Relaxed point defects in Nb2Hf7N9 (Fm-3m)

Each is one defect in a periodic cell, named by the atoms that it adds and removes. Nearby atoms may have rearranged, and its site needn't be the most stable one. Unless it was free, the lattice is the bulk crystal's, which may come from another functional.

One N vacancy (Hf21N26Nb6), relaxed in r2SCAN:
53
Lattice="6.7573 0 -6.7573 -6.7573 -6.7573 0 0 6.7573 -6.7573" pbc="T T T"
Nb 0 0 -11.409
Hf 2.187 2.187 -11.327
Hf 4.57 4.57 -11.327
N 4.478 2.28 -11.235
N 2.28 4.478 -11.235
N 0 0 -9.072
Hf 0 -2.207 -8.964
Hf -2.207 0 -8.964
Hf 2.207 0 -8.964
Hf 0 2.207 -8.964
N 2.28 2.28 -9.037
N 4.478 4.478 -9.037
Hf 4.57 2.187 -8.945
Hf 2.187 4.57 -8.945
Nb 0 -4.652 -6.757
N 0 -2.315 -6.757
Hf -2.207 -2.207 -6.757
Hf 2.207 -2.207 -6.757
Nb -4.652 0 -6.757
N -2.315 0 -6.757
Hf 0 0 -6.757
N 2.315 0 -6.757
Nb 4.652 0 -6.757
Hf -2.207 2.207 -6.757
Hf 2.207 2.207 -6.757
N 0 2.315 -6.757
N 4.464 2.293 -6.757
N 2.293 4.464 -6.757
Nb 0 4.652 -6.757
Hf -2.187 -4.57 -4.57
Hf -4.57 -2.187 -4.57
Hf 0 -2.207 -4.551
Hf -2.207 0 -4.551
Hf 2.207 0 -4.551
Hf 0 2.207 -4.551
N -4.478 -4.478 -4.478
N 0 -4.464 -4.464
N -2.28 -2.28 -4.478
N -4.464 0 -4.464
N 4.464 0 -4.464
N 0 4.464 -4.464
N 0 0 -4.442
N -2.28 -4.478 -2.28
N -4.478 -2.28 -2.28
N 0 -2.293 -2.293
N -2.293 0 -2.293
N 2.293 0 -2.293
N 0 2.293 -2.293
Hf -4.57 -4.57 -2.187
Hf -2.187 -2.187 -2.187
Nb 0 0 -2.106
N -4.464 -4.464 0
N -2.293 -2.293 0
